Relaxed structures: C2/c VS4(11-1) on R-3m Cs2O(0001)

2 cells of VS4(11-1) on 10 of Cs2O(0001), with [1-10] along [1-210]; the film is strained by +4.4% and −3.0% in the plane and −0.4% along its normal. The learned potential PET-MAD placed the film on the substrate, for up to three pairs of terminations. DFT then relaxed up to 6 Å on each side of the interface, with the rest of the substrate held and the rest of the film rigid, and the same atoms of each slab alone.

The interface (60 Cs, 30 O, 128 S and 32 V atoms), relaxed in r2SCAN+rVV10:
250
Lattice="-8.3093 0 0 -2.0773 -17.9902 0 0 0 51.84" pbc="T T F"
Cs -10.381 -17.988 6.505
Cs -6.226 -17.988 6.505
Cs -8.304 -14.39 6.505
Cs -4.149 -14.39 6.505
Cs -6.226 -10.792 6.505
Cs -2.072 -10.792 6.505
Cs -8.304 -7.194 6.505
Cs -4.149 -7.194 6.505
Cs -6.226 -3.596 6.505
Cs -2.072 -3.596 6.505
O -6.233 -15.577 8.056
O -2.079 -15.577 8.056
O -8.311 -11.979 8.056
O -4.156 -11.979 8.056
O -6.233 -8.38 8.056
O -2.079 -8.38 8.056
O -8.311 -4.782 8.056
O -4.156 -4.782 8.056
O -6.233 -1.184 8.056
O -2.079 -1.184 8.056
Cs -8.302 -16.789 9.523
Cs -4.147 -16.789 9.523
Cs -6.225 -13.191 9.523
Cs -2.07 -13.191 9.523
Cs -8.302 -9.593 9.523
Cs -4.147 -9.593 9.523
Cs -6.225 -5.995 9.523
Cs -2.07 -5.995 9.523
Cs -8.302 -2.397 9.523
Cs -4.147 -2.397 9.523
Cs -6.232 -15.591 12.838
Cs -2.077 -15.591 12.838
Cs -8.309 -11.993 12.838
Cs -4.155 -11.993 12.838
Cs -6.232 -8.395 12.838
Cs -2.077 -8.395 12.838
Cs -8.309 -4.797 12.838
Cs -4.155 -4.797 12.838
Cs -6.232 -1.199 12.838
Cs -2.077 -1.199 12.838
O -8.309 -16.791 14.354
O -4.155 -16.791 14.354
O -6.232 -13.193 14.354
O -2.077 -13.193 14.354
O -8.309 -9.595 14.354
O -4.155 -9.595 14.354
O -6.232 -5.997 14.354
O -2.077 -5.997 14.354
O -8.309 -2.399 14.354
O -4.155 -2.399 14.354
Cs -8.309 -14.392 15.871
Cs -4.155 -14.392 15.871
Cs -6.232 -10.794 15.871
Cs -2.077 -10.794 15.871
Cs -8.309 -7.196 15.871
Cs -4.155 -7.196 15.871
Cs -6.232 -3.598 15.871
Cs -2.077 -3.598 15.871
Cs -4.155 0 15.871
Cs 0 0 15.871
Cs -8.23 -2.379 19.033
Cs -8.302 -16.782 19.135
Cs -4.148 -16.771 19.139
Cs -8.264 -9.63 19.149
Cs -2.155 -6.137 19.09
Cs -4.285 -2.388 19.054
Cs -6.17 -13.222 19.177
Cs -2.053 -13.226 19.197
Cs -4.117 -9.577 19.219
Cs -6.161 -6.018 19.187
O -2.15 -3.647 20.202
O -8.258 -7.234 20.515
O -8.265 -0.001 20.549
O -8.269 -14.43 20.608
O -6.15 -10.768 20.606
O -2.033 -10.824 20.608
O -6.277 -3.589 20.631
O -4.171 -0.018 20.564
O -4.142 -14.444 20.65
O -4.147 -7.194 20.778
Cs -8.487 -4.8 21.925
Cs -2.035 -1.337 21.871
Cs -8.165 -12.038 22.121
Cs -6.237 -15.681 22.206
Cs -4.101 -12.024 22.216
Cs -1.973 -8.435 22.22
Cs -4.183 -4.737 22.21
Cs -6.242 -1.218 22.233
Cs -2.101 -15.645 22.252
Cs -6.208 -8.375 22.273
S -8.356 -14.283 25.004
S -1.674 -11.674 25.029
S -3.867 -9.581 25.05
S -7.169 -5.236 25.014
S -0.446 -2.569 24.97
S -2.751 -0.494 25.047
S -1.959 -3.793 25.593
S -5.399 -15.411 25.664
S -3.146 -12.904 25.722
S -4.312 -6.468 25.669
S -3.277 -17.615 26.047
S -7.205 -12.927 26.014
S -7.936 -17.532 26.07
S -2.302 -8.742 26.063
S -6.924 -8.51 26.086
S -6.026 -3.912 26.063
V -5.715 -17.4 26.911
V -7.429 -15.352 26.885
V -9.4 -12.964 26.917
V -2.782 -10.888 26.942
V -4.699 -8.447 26.922
V -6.335 -6.346 26.899
V -8.26 -3.895 26.874
V -1.639 -1.809 26.88
S -5.201 -15.214 27.677
S -4.101 -6.281 27.68
S -8.723 -6.059 27.696
S -3.855 -1.812 27.716
S -9.807 -15.13 27.754
S -4.987 -10.83 27.779
S -7.752 -17.36 28.088
S -6.736 -8.333 28.105
S -7.939 -1.923 28.143
S -9.059 -10.984 28.166
S -8.283 -14.256 28.773
S -2.24 -12.189 28.829
S -3.816 -9.535 28.815
S -7.213 -5.217 28.762
S -1.134 -3.133 28.764
S -2.712 -0.51 28.773
S -3.799 -14.702 30.642
S -2.761 -5.707 30.642
S -2.305 -17.399 30.652
S -6.08 -12.65 30.672
S -1.266 -8.404 30.652
S -5.041 -3.655 30.672
S -5.341 -15.897 31.264
S -6.63 -9.561 31.258
S -4.302 -6.902 31.264
S -5.591 -0.566 31.258
S -9.421 -16.075 31.636
S -8.383 -7.08 31.636
S -4.534 -11.773 31.665
S -3.495 -2.777 31.665
S -9.18 -11.661 31.802
S -8.142 -2.666 31.802
V -3.304 -16.033 32.512
V -4.969 -13.925 32.531
V -6.928 -11.52 32.533
V -8.629 -9.454 32.509
V -2.265 -7.038 32.512
V -3.93 -4.93 32.531
V -5.889 -2.525 32.533
V -7.59 -0.459 32.509
S -6.382 -9.312 33.251
S -5.343 -0.317 33.251
S -7.162 -13.896 33.399
S -2.716 -9.191 33.384
S -6.123 -4.901 33.399
S -1.677 -0.196 33.384
S -2.935 -14.06 33.782
S -8.917 -11.407 33.794
S -1.897 -5.065 33.782
S -7.878 -2.412 33.794
S -2.199 -17.311 34.365
S -4.471 -15.256 34.402
S -5.982 -12.569 34.394
S -1.16 -8.316 34.365
S -3.432 -6.261 34.402
S -4.943 -3.574 34.394
S -5.997 -17.961 36.245
S -4.958 -8.966 36.245
S -8.277 -15.909 36.274
S -3.464 -11.663 36.254
S -7.238 -6.914 36.274
S -2.425 -2.667 36.254
S -8.827 -12.82 36.86
S -6.5 -10.16 36.867
S -7.789 -3.825 36.86
S -5.461 -1.165 36.867
S -2.271 -10.338 37.238
S -1.232 -1.343 37.238
S -6.731 -15.031 37.268
S -5.692 -6.036 37.268
S -3.069 -14.92 37.405
S -2.03 -5.925 37.405
V -7.166 -17.184 38.134
V -9.126 -14.779 38.136
V -2.517 -12.712 38.111
V -4.463 -10.296 38.115
V -6.128 -8.189 38.134
V -8.087 -5.784 38.136
V -1.479 -3.717 38.111
V -3.424 -1.301 38.115
S -8.579 -12.571 38.854
S -7.541 -3.576 38.854
S -9.36 -17.154 39.001
S -4.913 -12.449 38.986
S -8.321 -8.159 39.001
S -3.874 -3.454 38.986
S -5.133 -17.319 39.385
S -2.805 -14.665 39.396
S -4.094 -8.324 39.385
S -1.767 -5.67 39.396
S -8.179 -15.828 39.997
S -3.358 -11.575 39.968
S -5.63 -9.519 40.005
S -7.141 -6.832 39.997
S -2.319 -2.58 39.968
S -4.591 -0.524 40.005
S -5.588 -14.794 41.724
S -7.147 -12.141 41.723
S -4.549 -5.799 41.724
S -6.108 -3.146 41.723
S -9.388 -10.055 41.753
S -8.349 -1.059 41.753
S -2.652 -15.958 42.415
S -8.666 -13.328 42.378
S -1.613 -6.963 42.415
S -7.628 -4.333 42.378
S -4.437 -13.5 42.785
S -7.877 -9.2 42.807
S -4.178 -9.072 42.835
S -3.398 -4.505 42.785
S -6.838 -0.205 42.807
S -3.14 -0.077 42.835
V -2.995 -17.954 43.632
V -4.696 -15.886 43.603
V -6.636 -13.454 43.607
V -8.3 -11.359 43.629
V -1.956 -8.959 43.632
V -3.658 -6.891 43.603
V -5.598 -4.458 43.607
V -7.261 -2.364 43.629
S -2.482 -15.776 44.426
S -7.097 -15.617 44.412
S -1.443 -6.781 44.426
S -6.058 -6.622 44.412
S -2.183 -11.348 44.463
S -1.144 -2.353 44.463
S -5.017 -17.866 44.842
S -6.265 -11.464 44.834
S -3.979 -8.871 44.842
S -5.226 -2.469 44.834
S -5.573 -14.786 45.468
S -7.755 -12.65 45.524
S -9.357 -10.026 45.505
S -4.535 -5.791 45.468
S -6.716 -3.655 45.524
S -8.319 -1.031 45.505

The strained slab of C2/c VS4(11-1) alone (128 S and 32 V atoms), relaxed in r2SCAN+rVV10:
160
Lattice="-8.3093 0 0 -2.0773 -17.9902 0 0 0 33.6" pbc="T T F"
S -8.239 -14.242 6.56
S -1.505 -11.614 6.559
S -3.713 -9.512 6.588
S -7.202 -5.249 6.559
S -0.471 -2.621 6.557
S -2.68 -0.52 6.586
S -5.331 -15.431 7.238
S -3.007 -12.817 7.18
S -4.292 -6.435 7.239
S -1.972 -3.825 7.179
S -7.885 -17.518 7.606
S -7.105 -12.955 7.643
S -6.843 -8.524 7.606
S -6.069 -3.96 7.642
S -3.268 -17.67 7.675
S -2.226 -8.672 7.679
V -7.366 -15.359 8.439
V -9.322 -12.942 8.447
V -6.328 -6.364 8.438
V -8.286 -3.948 8.445
V -5.677 -17.427 8.456
V -2.678 -10.856 8.461
V -4.636 -8.431 8.457
V -1.643 -1.863 8.459
S -5.148 -15.258 9.244
S -9.766 -15.119 9.249
S -4.11 -6.261 9.245
S -8.728 -6.125 9.248
S -4.899 -10.834 9.257
S -3.864 -1.84 9.256
S -7.737 -17.376 9.62
S -6.697 -8.381 9.62
S -8.993 -10.993 9.737
S -7.958 -1.999 9.735
S -8.265 -14.28 10.325
S -2.199 -12.194 10.345
S -3.772 -9.549 10.348
S -7.228 -5.284 10.323
S -1.163 -3.2 10.344
S -2.735 -0.555 10.346
S -2.206 -17.484 12.12
S -3.701 -14.787 12.111
S -5.981 -12.736 12.14
S -1.167 -8.489 12.12
S -2.662 -5.792 12.111
S -4.942 -3.74 12.14
S -5.242 -15.982 12.733
S -6.531 -9.646 12.726
S -4.203 -6.987 12.733
S -5.493 -0.651 12.726
S -9.323 -16.16 13.104
S -4.435 -11.858 13.134
S -8.284 -7.165 13.104
S -3.396 -2.863 13.134
S -9.082 -11.746 13.271
S -8.043 -2.751 13.271
V -3.205 -16.118 13.981
V -4.87 -14.011 14
V -6.829 -11.606 14.002
V -8.53 -9.539 13.978
V -2.167 -7.123 13.981
V -3.832 -5.015 14
V -5.791 -2.611 14.002
V -7.492 -0.544 13.978
S -6.283 -9.398 14.72
S -5.245 -0.403 14.72
S -7.063 -13.981 14.868
S -2.617 -9.276 14.852
S -6.025 -4.986 14.868
S -1.578 -0.281 14.852
S -2.837 -14.145 15.251
S -8.819 -11.492 15.262
S -1.798 -5.15 15.251
S -7.78 -2.497 15.262
S -2.1 -17.397 15.834
S -1.062 -8.402 15.834
S -4.372 -15.341 15.871
S -5.883 -12.654 15.863
S -3.334 -6.346 15.871
S -4.844 -3.659 15.863
S -8.178 -15.994 17.743
S -3.365 -11.748 17.723
S -4.86 -9.051 17.714
S -7.14 -6.999 17.743
S -2.326 -2.753 17.723
S -3.821 -0.056 17.714
S -8.729 -12.905 18.329
S -6.401 -10.246 18.335
S -7.69 -3.91 18.329
S -5.362 -1.25 18.335
S -6.633 -15.117 18.736
S -2.172 -10.424 18.707
S -5.594 -6.121 18.736
S -1.134 -1.428 18.707
S -2.97 -15.005 18.874
S -1.931 -6.01 18.874
V -7.068 -17.269 19.603
V -9.027 -14.864 19.605
V -2.419 -12.798 19.58
V -4.364 -10.382 19.584
V -6.029 -8.274 19.603
V -7.988 -5.869 19.605
V -1.38 -3.803 19.58
V -3.325 -1.387 19.584
S -8.481 -12.656 20.323
S -7.442 -3.661 20.323
S -9.261 -17.24 20.47
S -4.814 -12.535 20.455
S -8.222 -8.245 20.47
S -3.776 -3.54 20.455
S -5.034 -17.404 20.854
S -2.707 -14.751 20.865
S -3.996 -8.409 20.854
S -1.668 -5.756 20.865
S -3.259 -11.66 21.436
S -2.221 -2.665 21.436
S -8.081 -15.913 21.466
S -5.531 -9.604 21.474
S -7.042 -6.918 21.466
S -4.493 -0.609 21.474
S -5.489 -14.88 23.193
S -7.048 -12.226 23.192
S -9.289 -10.14 23.222
S -4.45 -5.885 23.193
S -6.009 -3.231 23.192
S -8.251 -1.145 23.222
S -8.568 -13.413 23.847
S -7.529 -4.418 23.847
S -2.553 -16.043 23.884
S -1.514 -7.048 23.884
S -4.338 -13.585 24.253
S -7.778 -9.286 24.276
S -4.08 -9.157 24.304
S -3.3 -4.59 24.253
S -6.739 -0.291 24.276
S -3.041 -0.162 24.304
V -4.598 -15.971 25.072
V -6.538 -13.539 25.076
V -8.201 -11.445 25.098
V -1.857 -9.044 25.101
V -3.559 -6.976 25.072
V -5.499 -4.544 25.076
V -7.163 -2.449 25.098
V -0.819 -0.049 25.101
S -2.383 -15.862 25.895
S -6.998 -15.703 25.881
S -2.084 -11.434 25.932
S -1.344 -6.867 25.895
S -5.959 -6.708 25.881
S -1.045 -2.439 25.932
S -4.919 -17.951 26.311
S -6.166 -11.549 26.303
S -3.88 -8.956 26.311
S -5.128 -2.554 26.303
S -5.475 -14.872 26.936
S -4.436 -5.877 26.936
S -7.656 -12.736 26.993
S -9.259 -10.111 26.974
S -6.617 -3.74 26.993
S -8.22 -1.116 26.974
